Relaxed surfaces of MoGe2 (P6222)

Miller indices refer to the conventional cell with roughly a = 4.8 Å, c = 6.8 Å. A slab's termination, or an adsorbate's site, needn't be the most stable one. Unless it was free, the lattice is the bulk crystal's, which may come from another functional.

A (11-21) slab (30 Ge and 15 Mo atoms), relaxed in PBEsol:
45
Lattice="8.269 0 0 4.1245 7.1669 0 0 0 24.3429" pbc="T T F"
Ge 2.525 0.751 7.184
Ge 8.055 5.461 7.248
Ge 7.436 1.365 7.375
Ge 5.041 5.896 7.44
Mo 9.48 3.093 7.558
Ge 3.812 2.904 7.762
Mo 6.303 3.665 7.848
Ge 10.629 5.392 7.939
Mo 5.071 0.536 8.122
Ge 1.124 1.404 9.436
Ge 8.087 3.87 9.613
Mo 6.689 6.254 9.609
Ge 4.791 4.382 9.817
Ge 6.248 1.997 9.904
Mo 11.721 6.722 9.921
Ge 3.67 1.408 10.196
Mo 2.309 3.716 10.327
Ge 9.207 6.119 10.266
Mo 8.044 2.237 11.794
Ge 6.62 4.622 11.779
Ge 5.281 7.049 11.799
Ge 6.208 0.377 12.171
Mo 4.83 2.759 12.171
Ge 3.436 5.169 12.171
Ge 9.156 4.508 12.544
Mo 7.804 6.88 12.549
Ge 2.322 2.137 12.564
Mo 5.258 5.421 14.016
Ge 8.004 0.642 14.077
Ge 6.58 3.091 14.147
Ge 4.783 1.15 14.439
Mo 10.352 5.931 14.422
Ge 3.443 3.602 14.526
Ge 2.242 0.49 14.73
Mo 9.143 2.891 14.734
Ge 7.853 5.295 14.907
Mo 6.637 1.441 16.221
Ge 3.78 6.214 16.403
Mo 3.31 1.934 16.495
Ge 5.212 3.714 16.581
Mo 6.346 6.062 16.785
Ge 10.275 4.141 16.903
Ge 8.863 6.972 16.968
Ge 0.88 1.312 17.095
Ge 7.72 3.755 17.159

A (0001) slab (12 Ge and 6 Mo atoms), relaxed in PBEsol:
18
Lattice="4.7799 0 0 -2.3899 4.1395 0 0 0 25.8259" pbc="T T F"
Ge 1.287 0.654 7.174
Ge 1.103 3.485 7.174
Mo -1.195 2.07 7.527
Ge 0.065 1.329 9.517
Ge 2.325 2.81 9.517
Mo 2.39 0 9.628
Ge 3.603 0.701 11.785
Mo 1.195 2.07 11.806
Ge -1.213 3.438 11.785
Ge 1.177 0.701 14.041
Mo -1.195 2.07 14.02
Ge 1.213 3.438 14.041
Mo 2.39 0 16.198
Ge -0.065 1.329 16.309
Ge 2.455 2.81 16.309
Mo 1.195 2.07 18.299
Ge 3.493 0.654 18.651
Ge -1.103 3.485 18.651

A (10-12) slab (24 Ge and 12 Mo atoms), relaxed in PBEsol:
36
Lattice="4.7799 0 0 0 10.6804 0 0 0 25.0411" pbc="T T F"
Ge 3.491 0.954 7.38
Ge 0.11 3.977 7.745
Ge 3.605 6.962 8.155
Mo 1.152 0.039 8.357
Mo 2.398 2.931 8.771
Ge 3.598 9.47 8.803
Mo 1.182 5.934 9.19
Ge 4.776 1.943 9.416
Ge 1.177 8.423 9.578
Ge 3.59 4.917 9.798
Ge 2.446 0.709 10.382
Ge 1.166 3.822 10.815
Mo 3.628 7.321 10.88
Mo 0.011 10.31 11.217
Mo 3.591 2.661 11.659
Ge 1.182 6.34 11.679
Ge 2.321 9.206 11.957
Ge 1.205 1.577 12.539
Ge 3.595 5.161 12.502
Ge 4.711 8.212 13.084
Ge 3.572 0.398 13.362
Mo 1.201 4.077 13.382
Mo 2.401 7.109 13.824
Ge 3.556 2.916 14.226
Mo 1.239 10.097 14.162
Ge 0.056 6.029 14.659
Ge 1.2 1.821 15.243
Ge 3.567 8.996 15.463
Ge 2.386 4.795 15.625
Mo 3.572 0.804 15.851
Ge 1.209 7.949 16.238
Mo 0.009 3.807 16.27
Mo 3.542 6.699 16.684
Ge 1.215 10.457 16.886
Ge 2.5 2.761 17.296
Ge 1.101 5.784 17.661

A (10-11) slab (18 Ge and 9 Mo atoms), relaxed in PBEsol:
27
Lattice="4.7799 0 0 2.3899 7.9161 0 0 0 25.1657" pbc="T T F"
Ge 3.557 7.522 7.436
Ge 4.928 4.686 7.854
Ge 3.146 1.614 8.175
Mo 5.963 7.025 8.543
Mo 2.455 3.932 9.08
Ge 3.623 6.135 9.607
Mo 1.246 0.849 9.797
Ge 4.779 3.088 10.008
Ge 3.607 0.204 10.813
Ge 5.958 5.42 10.798
Ge 2.435 2.452 11.417
Mo 3.655 4.669 11.994
Ge 3.623 7.308 12
Mo 4.816 1.67 12.583
Ge 1.233 3.947 13.166
Mo 6.045 6.586 13.171
Ge 2.435 0.887 13.749
Ge 3.607 3.135 14.353
Ge 3.568 5.835 14.368
Ge 4.779 0.251 15.157
Mo 1.246 2.49 15.368
Ge 6.013 5.121 15.559
Mo 4.845 7.324 16.086
Mo 3.573 4.231 16.623
Ge 3.146 1.726 16.99
Ge 2.538 6.569 17.312
Ge 1.167 3.734 17.729

A (21-32) slab (48 Ge and 24 Mo atoms), relaxed in PBEsol with the first 26 atoms held:
72
Lattice="8.269 0 0 -2.743 11.3752 0 0 0 25.9348" pbc="T T F"
Mo -0.217 6.633 11.075
Ge -2.052 8.529 11.075
Ge 7.815 0.22 11.312
Ge 1.164 8.975 11.548
Ge -0.671 10.87 11.548
Ge 0.928 2.562 11.784
Mo 3.454 1.837 12.021
Ge 2.546 11.316 12.022
Mo 2.309 4.904 12.258
Mo 6.671 2.283 12.494
Ge 4.835 4.179 12.495
Ge 3.691 7.245 12.731
Ge -0.217 4.625 12.967
Ge 6.217 6.52 12.968
Ge 5.072 9.587 13.204
Ge 1.165 6.966 13.441
Mo -0.671 8.862 13.441
Mo 0.928 0.554 13.677
Mo 2.546 9.308 13.914
Ge 0.711 11.204 13.914
Ge 2.309 2.895 14.151
Ge 6.67 0.274 14.387
Ge 4.835 2.17 14.387
Ge 3.691 5.237 14.623
Ge -0.217 2.616 14.86
Mo 6.217 4.512 14.86
Ge 0.938 1.06 7.445
Ge -0.619 4.031 7.49
Ge 3.923 1.719 7.736
Ge 3.31 5.655 7.885
Mo 1.872 3.451 7.981
Mo 0.844 6.509 8.254
Ge 2.264 8.824 8.33
Mo 5.154 3.974 8.35
Ge 6.557 6.305 8.592
Ge 4.832 8.441 8.552
Ge 3.722 11.253 8.866
Ge -0.262 8.78 8.963
Mo -2.123 10.566 9.292
Mo -0.476 2.267 9.549
Mo 1.232 10.998 9.626
Ge 2.121 1.477 9.664
Ge 5.261 1.923 10.022
Ge 0.847 4.574 9.965
Ge 3.383 3.875 10.142
Ge 2.354 6.944 10.244
Ge 6.616 4.321 10.578
Mo 4.851 6.217 10.604
Mo 3.687 9.26 10.882
Mo 5.08 7.561 15.044
Mo 1.199 4.948 15.269
Ge -0.716 6.813 15.459
Ge -1.817 9.77 15.651
Ge 2.605 7.287 15.759
Ge 0.758 9.134 15.758
Ge 2.281 0.854 16.035
Mo 4.827 0.119 16.157
Ge 3.914 9.683 16.406
Mo 3.668 3.177 16.531
Mo 8.091 0.573 16.644
Ge 6.084 2.264 17.045
Ge 5.142 5.483 17.065
Ge 1.091 2.837 17.281
Ge -0.476 4.882 17.453
Mo 0.799 7.158 17.522
Ge 2.571 5.289 17.734
Mo -0.276 10.205 17.761
Mo 4.026 7.679 17.913
Ge -1.664 7.94 17.851
Ge 3.548 1.182 18.267
Ge 2.049 9.282 18.365
Ge 5.454 10.118 18.568

A (21-32) slab (48 Ge and 24 Mo atoms), relaxed in PBEsol with the first 27 atoms held:
72
Lattice="8.269 0 0 -2.743 11.3752 0 0 0 25.6987" pbc="T T F"
Mo -0.217 6.633 10.839
Ge -2.052 8.529 10.839
Ge 7.815 0.22 11.076
Ge 1.164 8.975 11.312
Ge -0.671 10.87 11.312
Ge 0.928 2.562 11.548
Mo 3.454 1.837 11.785
Ge 2.546 11.316 11.785
Mo 2.309 4.904 12.022
Mo 6.671 2.283 12.258
Ge 4.835 4.179 12.258
Ge 3.691 7.245 12.495
Ge -0.217 4.625 12.731
Ge 6.217 6.52 12.731
Ge 5.072 9.587 12.968
Ge 1.165 6.966 13.205
Mo -0.671 8.862 13.204
Mo 0.928 0.554 13.441
Mo 2.546 9.308 13.678
Ge 0.711 11.204 13.678
Ge 2.309 2.895 13.914
Ge 6.67 0.274 14.15
Ge 4.835 2.17 14.151
Ge 3.691 5.237 14.387
Ge -0.217 2.616 14.624
Mo 6.217 4.512 14.624
Mo 5.072 7.579 14.86
Ge -0.566 4.007 7.314
Ge 3.902 1.832 7.416
Mo 1.967 3.606 7.749
Ge 3.375 5.736 7.745
Mo 0.857 6.522 8.036
Mo 5.185 3.988 8.146
Ge 2.227 8.845 8.117
Ge 6.592 6.299 8.365
Ge 4.795 8.413 8.364
Ge 3.703 11.245 8.633
Ge -0.269 8.767 8.773
Ge 1.936 1.33 8.926
Mo -2.153 10.497 9.118
Mo -0.497 2.246 9.301
Mo 1.178 10.997 9.43
Ge 5.219 1.898 9.739
Ge 0.849 4.568 9.753
Ge 3.351 3.782 9.916
Ge 2.343 6.942 10.044
Mo 4.845 6.222 10.348
Ge 6.612 4.305 10.357
Mo 3.67 9.25 10.665
Mo 1.194 4.957 15.043
Ge -0.696 6.817 15.201
Ge -1.813 9.824 15.399
Ge 2.602 7.284 15.52
Ge 0.759 9.149 15.538
Mo 4.849 0.123 15.919
Ge 2.304 0.862 15.866
Ge 3.914 9.654 16.161
Mo 3.663 3.169 16.277
Mo 8.026 0.602 16.457
Ge 6.134 2.491 16.73
Ge 5.138 5.5 16.817
Ge 1.11 2.846 17.079
Ge -0.44 4.89 17.258
Mo 0.83 7.168 17.283
Ge 2.56 5.264 17.502
Ge -1.651 7.89 17.499
Mo -0.305 10.205 17.538
Mo 4.054 7.673 17.699
Ge 3.7 1.197 18.146
Ge 2.025 9.347 18.209
Ge 6.068 0.296 18.371
Ge 5.512 10.026 18.393

A (10-15) slab (54 Ge and 27 Mo atoms), relaxed in PBEsol:
81
Lattice="4.7799 0 0 2.3899 21.7696 0 0 0 26.1276" pbc="T T F"
Ge 5.768 21.676 7.352
Ge 2.462 6.55 7.569
Ge 3.63 13.101 7.722
Mo 3.437 20.605 7.991
Ge 5.983 19.168 8.076
Mo 4.843 5.407 8.247
Ge 2.371 4.02 8.379
Ge 3.605 10.646 8.409
Mo 6 11.954 8.38
Ge 3.499 17.959 8.404
Ge 4.83 2.837 8.682
Ge 1.264 9.263 8.929
Ge 3.659 15.34 9.146
Mo 6.007 16.713 9.155
Mo 2.307 1.504 9.312
Ge 4.684 0.291 9.594
Mo 3.617 7.97 9.584
Ge 6 14.105 9.594
Ge 1.259 6.779 9.904
Ge 4.799 20.537 10.08
Ge 3.525 5.383 10.379
Mo 3.635 12.622 10.359
Mo 2.382 19.297 10.533
Ge 5.996 11.29 10.747
Mo 1.186 4.088 10.845
Ge 4.714 17.977 10.841
Ge 3.611 2.8 11.121
Ge 3.634 10.057 11.057
Ge 2.446 16.566 11.304
Ge 1.169 1.474 11.593
Mo 1.25 8.708 11.655
Mo 4.796 15.283 11.727
Mo 3.57 0.149 11.981
Ge 3.593 7.421 12.086
Ge 2.354 13.986 12.077
Ge 3.575 20.605 12.417
Ge 1.203 6.099 12.489
Ge 4.786 12.662 12.649
Ge 5.943 19.249 12.794
Mo 3.579 4.758 12.921
Mo 2.431 11.357 13.064
Mo 3.579 17.956 13.206
Ge 1.163 3.465 13.333
Ge 4.786 10.052 13.478
Ge 5.983 16.615 13.638
Ge 3.575 2.109 13.711
Ge 3.593 15.293 14.042
Mo 1.18 0.795 14.146
Ge 2.354 8.728 14.051
Mo 4.796 7.431 14.401
Mo 6.029 14.006 14.472
Ge 5.948 21.24 14.535
Ge 2.446 6.148 14.823
Ge 3.611 19.914 15.007
Ge 3.634 12.657 15.07
Ge 4.714 4.737 15.286
Mo 5.966 18.626 15.283
Ge 5.996 11.424 15.381
Mo 2.382 3.417 15.595
Ge 3.525 17.331 15.748
Mo 3.635 10.092 15.768
Ge 4.799 2.177 16.048
Ge 6.038 15.934 16.223
Ge 2.294 0.653 16.533
Ge 1.22 8.609 16.534
Mo 3.617 14.744 16.543
Mo 7.087 21.21 16.816
Mo 1.227 6.001 16.973
Ge 3.659 7.374 16.982
Ge 6.044 13.451 17.199
Ge 4.83 19.877 17.446
Ge 3.499 4.755 17.724
Mo 1.221 10.76 17.748
Ge 3.605 12.068 17.719
Ge 2.371 18.694 17.749
Mo 4.843 17.307 17.881
Mo 3.437 2.109 18.137
Ge 1.203 3.546 18.052
Ge 3.63 9.613 18.405
Ge 2.462 16.164 18.559
Ge 0.988 1.038 18.776

A (20-23) slab (42 Ge and 21 Mo atoms), relaxed in PBEsol:
63
Lattice="4.7799 0 0 2.3899 18.3395 0 0 0 25.7492" pbc="T T F"
Ge 4.885 4.377 7.299
Ge 3.489 1.282 7.395
Ge 3.542 7.276 7.418
Mo 1.176 6.552 8.427
Mo 1.154 0.517 8.487
Mo 2.399 3.475 8.472
Ge 5.512 9.067 8.528
Ge 2.536 12.088 8.797
Ge 6.017 15.068 8.798
Ge 6.006 17.673 9.115
Ge 4.782 2.564 9.249
Ge 3.62 5.512 9.28
Mo 4.824 11.146 9.85
Mo 3.614 8.02 9.991
Mo 3.592 14.206 9.954
Ge 3.589 16.737 10.013
Ge 2.459 1.472 10.39
Ge 1.183 4.602 10.399
Ge 2.366 10.167 10.624
Ge 5.99 13.26 10.727
Ge 1.196 7.215 10.858
Mo 4.81 0.508 11.364
Mo 3.619 3.574 11.398
Mo 6.031 15.833 11.432
Ge 3.552 12.297 11.817
Ge 3.601 6.161 11.871
Ge 4.796 9.274 11.879
Ge 4.737 17.864 12.256
Ge 1.219 2.629 12.405
Ge 3.587 14.949 12.366
Mo 6.018 11.331 12.84
Mo 1.238 5.22 12.909
Mo 2.402 8.275 12.875
Ge 5.998 13.922 13.345
Ge 3.587 1.602 13.383
Ge 2.347 17.026 13.493
Ge 3.552 4.254 13.932
Ge 4.796 7.276 13.871
Ge 3.601 10.39 13.878
Mo 1.251 0.718 14.317
Mo 3.619 12.976 14.351
Mo 4.81 16.042 14.385
Ge 5.976 9.336 14.892
Ge 1.21 3.291 15.022
Ge 2.366 6.383 15.125
Ge 5.963 11.948 15.35
Ge 2.459 15.079 15.359
Ge 5.979 18.153 15.736
Mo 3.592 2.344 15.795
Mo 3.614 8.531 15.758
Mo 4.824 5.405 15.9
Ge 3.62 11.038 16.469
Ge 4.782 13.986 16.501
Ge 3.616 17.217 16.634
Ge 1.237 1.482 16.952
Ge 2.536 4.462 16.952
Ge 5.512 7.484 17.221
Mo 5.956 9.998 17.322
Mo 2.399 13.076 17.277
Mo 5.934 16.034 17.262
Ge 3.542 9.275 18.331
Ge 4.885 12.174 18.45
Ge 3.489 15.268 18.354

A (10-10) slab (36 Ge and 18 Mo atoms), relaxed in PBEsol:
54
Lattice="8.269 0 0 2.743 7.8008 0 0 0 26.9985" pbc="T T F"
Mo 5.047 0.65 7.667
Ge 6.497 2.794 7.812
Ge 6.349 6.305 7.814
Ge 0.954 2.252 7.869
Ge 3.624 6.852 7.872
Ge 3.774 2.628 8.594
Ge 9.072 6.475 8.586
Mo 2.562 0.411 9.418
Mo 7.544 0.894 9.418
Mo 8.048 4.17 9.403
Mo 4.801 4.928 9.404
Ge 2.289 4.552 9.912
Ge 5.053 0.649 10.164
Ge 1.164 2.307 10.658
Ge 6.176 2.92 10.668
Ge 6.67 6.18 10.671
Ge 3.417 6.796 10.659
Mo 3.688 2.599 11.471
Mo 9.161 6.5 11.46
Ge 2.513 0.313 12.109
Ge 7.596 0.99 12.108
Ge 8.027 4.199 12.09
Ge 4.817 4.898 12.091
Ge 5.047 0.651 12.833
Ge 2.293 4.549 12.753
Mo 1.152 2.28 13.499
Mo 6.208 2.929 13.499
Mo 6.625 6.157 13.499
Mo 3.441 6.835 13.5
Ge 3.671 2.605 14.245
Ge 9.176 6.496 14.166
Ge 2.5 0.329 14.908
Ge 7.598 0.986 14.891
Ge 8.017 4.217 14.89
Ge 4.838 4.87 14.908
Mo 5.046 0.635 15.539
Mo 2.294 4.567 15.527
Ge 1.181 2.283 16.34
Ge 6.163 2.92 16.339
Ge 6.661 6.192 16.328
Ge 3.422 6.808 16.33
Ge 9.176 6.502 16.835
Ge 3.672 2.6 17.087
Mo 2.479 0.358 17.596
Mo 7.49 0.97 17.58
Mo 8.126 4.231 17.581
Mo 4.86 4.844 17.595
Ge 4.993 0.56 18.412
Ge 2.35 4.639 18.404
Ge 1.059 2.104 19.129
Ge 6.285 3.096 19.126
Ge 6.673 5.848 19.184
Ge 3.409 7.153 19.186
Mo 9.175 6.496 19.332

A (10-11) slab (18 Ge and 9 Mo atoms), relaxed in PBEsol with the first 12 atoms held:
27
Lattice="4.7799 0 0 2.3899 7.9161 0 0 0 24.577" pbc="T T F"
Ge 3.585 3.226 10.23
Ge 3.585 5.865 10.23
Ge 4.78 0.226 10.818
Mo 1.195 2.505 11.406
Ge 5.975 5.143 11.406
Mo 4.78 7.421 11.994
Ge 3.585 1.783 12.582
Mo 3.585 4.422 12.582
Ge 2.39 6.7 13.17
Ge 1.195 1.062 13.758
Ge 1.195 3.7 13.759
Ge 4.78 5.978 14.347
Ge 2.629 2.43 7.248
Ge 3.317 7.3 7.744
Mo 3.578 4.761 8.052
Mo 4.834 1.719 8.549
Ge 5.988 4.028 8.679
Mo 5.973 6.595 9.161
Ge 2.386 0.952 9.443
Mo 3.598 0.306 14.831
Ge 3.585 2.952 15.005
Mo 2.447 5.245 15.492
Mo 1.194 2.176 16.005
Ge 3.574 7.553 16.297
Ge 4.881 4.469 16.689
Ge 3.623 1.544 17.272
Ge 5.938 6.89 17.254

A (10-14) slab (42 Ge and 21 Mo atoms), relaxed in PBEsol:
63
Lattice="4.7799 0 0 0 17.8801 0 0 0 25.5153" pbc="T T F"
Ge 1.217 17.026 7.284
Ge 0.069 10.548 7.603
Ge 1.055 4.005 7.84
Mo 3.587 16.006 8.04
Ge 1.192 14.678 8.185
Mo 2.45 9.461 8.363
Mo 3.518 2.892 8.548
Ge 4.755 8.092 8.594
Ge 1.215 1.525 8.684
Ge 3.633 13.355 8.76
Ge 2.439 6.921 8.993
Ge 3.576 0.353 9.116
Mo 1.213 12.124 9.507
Mo 4.724 5.656 9.685
Ge 3.64 10.95 9.915
Mo 1.223 16.832 9.97
Ge 2.333 4.425 10.061
Ge 3.586 15.507 10.448
Ge 1.134 9.583 10.496
Ge 0.039 2.94 10.669
Ge 1.224 14.305 10.853
Mo 3.579 8.333 11.054
Mo 2.396 1.677 11.185
Ge 1.23 7.055 11.437
Mo 3.617 13.002 11.517
Ge 4.724 0.415 11.61
Ge 3.572 5.768 11.944
Ge 1.184 11.744 12.035
Ge 2.381 17.02 12.253
Mo 1.194 4.461 12.42
Ge 3.574 10.441 12.549
Mo 0.022 15.744 12.758
Ge 3.574 3.168 12.966
Mo 1.194 9.147 13.096
Ge 2.381 14.468 13.262
Ge 1.184 1.864 13.48
Ge 3.572 7.841 13.572
Ge 4.724 13.194 13.905
Mo 3.617 0.607 13.998
Ge 1.23 6.553 14.078
Mo 2.396 11.932 14.331
Mo 3.579 5.275 14.462
Ge 1.224 17.184 14.662
Ge 0.039 10.668 14.846
Ge 1.134 4.026 15.019
Ge 3.586 15.981 15.067
Ge 2.333 9.183 15.455
Mo 1.223 14.657 15.545
Ge 3.64 2.658 15.6
Mo 4.724 7.952 15.831
Mo 1.213 1.484 16.008
Ge 3.576 13.255 16.399
Ge 2.439 6.687 16.522
Ge 3.633 0.253 16.756
Ge 1.215 12.084 16.831
Ge 4.755 5.516 16.922
Mo 3.518 10.716 16.968
Mo 2.45 4.147 17.153
Ge 1.192 16.811 17.33
Mo 3.587 15.483 17.475
Ge 1.055 9.603 17.675
Ge 0.069 3.06 17.912
Ge 1.217 14.463 18.231

A (10-13) slab (36 Ge and 18 Mo atoms), relaxed in PBEsol with the first 21 atoms held:
54
Lattice="4.7799 0 0 2.3899 14.1332 0 0 0 26.7671" pbc="T T F"
Ge 4.78 6.581 11.243
Ge 3.585 1.264 11.572
Ge 5.975 10.686 11.572
Mo 2.39 5.369 11.901
Ge 1.195 0.052 12.23
Ge 3.585 9.474 12.23
Ge 4.78 4.157 12.56
Mo 5.975 8.262 12.889
Mo 5.975 12.973 12.889
Ge 2.39 2.944 13.219
Ge 3.585 7.049 13.548
Ge 3.585 11.76 13.548
Mo 4.78 1.732 13.877
Ge 1.195 5.837 14.207
Ge 5.975 10.548 14.207
Ge 2.39 0.52 14.536
Mo 3.585 4.624 14.866
Mo 3.585 9.335 14.866
Ge 2.39 13.44 15.195
Ge 1.195 3.412 15.524
Ge 5.974 8.123 15.524
Ge 4.88 13.754 7.366
Ge 1.252 2.587 8.249
Mo 2.453 12.711 8.206
Ge 5.828 7.307 8.326
Ge 4.753 11.388 8.582
Mo 3.565 1.405 9.091
Mo 3.503 6.267 9.14
Ge 2.429 10.281 9.153
Ge 1.202 4.933 9.426
Ge 1.211 0.291 9.551
Ge 3.582 3.78 9.994
Mo 4.708 9.109 9.985
Ge 5.889 13.11 10.276
Ge 2.309 7.934 10.514
Mo 1.216 2.479 10.99
Mo 3.574 11.917 11.004
Mo 4.797 12.233 15.795
Ge 3.567 2.245 16.147
Ge 3.613 6.828 16.286
Ge 2.463 11.039 16.476
Mo 1.207 0.952 16.745
Mo 1.196 5.676 16.755
Ge 4.76 9.656 17.24
Ge 3.591 4.528 17.613
Mo 2.407 8.571 17.683
Ge 5.998 13.798 17.672
Ge 1.171 3.273 18.239
Ge 3.627 12.711 18.246
Ge 4.861 7.355 18.524
Mo 3.578 1.962 18.588
Mo 5.925 11.367 18.562
Ge 3.474 10.37 19.395
Ge 1.207 1.096 19.453

A (10-10) slab (18 Ge and 9 Mo atoms), relaxed in PBEsol with the first 9 atoms held:
27
Lattice="4.7799 0 0 0 6.7476 0 0 0 26.3088" pbc="T T F"
Mo 0 4.498 11.429
Ge 3.585 0 12.119
Ge 1.195 2.249 12.119
Ge 2.39 4.498 12.809
Mo 1.195 0 13.499
Mo 3.585 2.249 13.499
Ge 0 4.498 14.19
Ge 3.585 0 14.879
Ge 1.195 2.249 14.879
Mo 2.39 4.498 7.629
Ge 1.421 0.126 7.822
Ge 3.359 2.123 7.822
Ge 0 4.498 8.546
Mo 3.597 0.01 9.412
Mo 1.183 2.239 9.412
Ge 2.39 4.498 10.11
Ge 3.57 2.262 10.69
Ge 1.209 6.735 10.69
Mo 2.39 4.498 15.514
Ge 3.596 2.289 16.314
Ge 1.184 6.707 16.314
Ge 0 4.498 17.012
Mo 1.207 2.283 17.559
Mo 3.573 6.714 17.559
Ge 2.39 4.498 18.373
Ge 1.033 0.147 19.08
Ge 3.747 2.103 19.08

A (11-20) slab (60 Ge and 30 Mo atoms), relaxed in PBEsol:
90
Lattice="8.279 0 0 0 13.4951 0 0 0 26.5297" pbc="T T F"
Ge 5.574 0.235 7.188
Ge 2.705 13.26 7.188
Mo 0 0 7.494
Ge 0.656 2.3 8.175
Ge 7.623 11.195 8.175
Ge 3.521 2.17 8.399
Ge 4.848 4.531 8.445
Ge 7.691 4.51 8.373
Ge 0.588 8.985 8.373
Ge 3.431 8.964 8.445
Ge 4.758 11.325 8.399
Mo 6.249 2.29 8.622
Mo 2.03 11.205 8.622
Mo 2.111 4.343 8.701
Mo 6.168 9.152 8.701
Ge 6.751 6.681 9.333
Ge 1.528 6.814 9.333
Ge 1.393 0.101 9.631
Ge 6.886 13.394 9.631
Mo 4.139 0 9.723
Mo 4.139 6.748 9.708
Ge 7.669 2.22 10.797
Ge 0.68 4.538 10.799
Ge 7.599 8.957 10.799
Ge 0.61 11.275 10.797
Mo 2.096 2.223 10.941
Ge 4.852 2.249 10.873
Ge 3.472 4.465 10.874
Mo 6.23 4.493 10.883
Mo 2.049 9.002 10.883
Ge 4.807 9.03 10.874
Ge 3.427 11.246 10.873
Mo 6.183 11.272 10.941
Ge 2.739 6.739 11.988
Ge 5.54 6.756 11.988
Mo 0 0 12.135
Ge 5.515 0.019 12.114
Mo 0 6.748 12.058
Ge 2.764 13.476 12.114
Ge 4.84 4.516 13.249
Ge 3.439 8.979 13.249
Ge 0.7 2.231 13.28
Ge 3.478 2.255 13.275
Mo 6.222 2.254 13.273
Mo 2.083 4.494 13.256
Ge 7.617 4.493 13.255
Ge 0.662 9.002 13.255
Mo 6.196 9.001 13.256
Mo 2.057 11.242 13.273
Ge 4.801 11.24 13.275
Ge 7.579 11.264 13.28
Ge 1.376 6.729 14.415
Mo 4.139 6.748 14.395
Ge 6.903 6.766 14.415
Mo 4.139 0 14.471
Ge 6.878 0.009 14.542
Ge 1.401 13.486 14.542
Mo 2.091 2.254 15.646
Mo 6.236 4.524 15.589
Mo 2.043 8.971 15.589
Mo 6.188 11.241 15.646
Ge 4.82 2.209 15.731
Ge 7.612 2.282 15.655
Ge 0.713 4.498 15.657
Ge 3.529 4.527 15.732
Ge 4.75 8.968 15.732
Ge 7.566 8.997 15.657
Ge 0.667 11.213 15.655
Ge 3.459 11.286 15.731
Mo 0 0 16.822
Mo 0 6.748 16.806
Ge 5.532 6.647 16.898
Ge 2.747 6.848 16.898
Ge 2.611 0.067 17.196
Ge 5.668 13.428 17.196
Mo 6.251 2.404 17.828
Mo 2.028 11.091 17.828
Mo 2.11 4.458 17.908
Mo 6.169 9.037 17.908
Ge 0.708 2.216 18.085
Ge 7.661 4.578 18.131
Ge 0.618 8.917 18.131
Ge 7.571 11.279 18.085
Ge 3.552 2.237 18.157
Ge 4.727 11.258 18.157
Ge 4.796 4.448 18.355
Ge 3.483 9.048 18.355
Mo 4.139 6.748 19.036
Ge 1.434 6.513 19.342
Ge 6.845 6.983 19.342

A (21-31) slab (42 Ge and 21 Mo atoms), relaxed in PBEsol with the first 24 atoms held:
63
Lattice="8.269 0 0 1.3616 10.5933 0 0 0 24.9957" pbc="T T F"
Ge 3.434 6.014 10.593
Mo 7.795 7.779 10.593
Mo 8.032 3.081 10.847
Mo 4.815 3.679 11.101
Ge 0.908 5.445 11.1
Ge 1.144 0.747 11.355
Ge 6.197 1.344 11.609
Ge 2.289 3.11 11.609
Ge 3.888 9.005 11.862
Mo 3.671 0.776 12.117
Ge 8.94 9.604 12.117
Mo 5.269 6.671 12.371
Mo 2.052 7.269 12.625
Ge 6.414 9.035 12.624
Ge 6.65 4.337 12.879
Ge 3.434 4.935 13.133
Ge 7.795 6.7 13.133
Ge 8.032 2.002 13.387
Ge 4.815 2.601 13.641
Mo 0.908 4.366 13.641
Mo 2.506 10.261 13.895
Mo 6.197 0.266 14.149
Ge 2.289 2.032 14.149
Ge 3.887 7.927 14.403
Ge 5.109 8.866 7.249
Ge 2.303 9.41 7.432
Mo 4.967 0.419 7.852
Mo 6.676 6.567 8.039
Ge 7.787 8.908 8.037
Ge 8.036 4.248 8.183
Mo 3.488 7.152 8.226
Ge 4.663 4.824 8.312
Ge 0.999 6.487 8.31
Ge 1.106 1.849 8.725
Ge 6.383 2.335 8.809
Mo 2.271 4.182 9.159
Ge 3.684 1.94 9.433
Mo 3.934 10.087 9.41
Mo 7.626 0.092 9.588
Ge 5.286 7.772 9.885
Ge 2.023 8.322 9.996
Ge 6.629 5.349 10.248
Ge 6.448 10.1 10.158
Ge 8.951 8.58 14.733
Ge 5.086 10.302 14.766
Ge 5.286 5.566 14.982
Ge 2.004 6.204 15.13
Mo 6.414 7.95 15.097
Mo 6.622 3.26 15.398
Mo 3.361 3.889 15.624
Ge 7.777 5.548 15.71
Ge 7.938 0.918 16.007
Ge 0.913 3.233 16.341
Ge 4.76 1.733 16.418
Mo 2.227 0.884 16.457
Ge 2.517 9.118 16.653
Mo 3.944 6.873 16.808
Mo 8.888 7.378 17.022
Ge 7.557 9.621 16.961
Ge 5.003 9.333 17.291
Ge 5.215 4.372 17.497
Ge 2.105 5.346 17.681
Ge 6.391 6.986 17.668
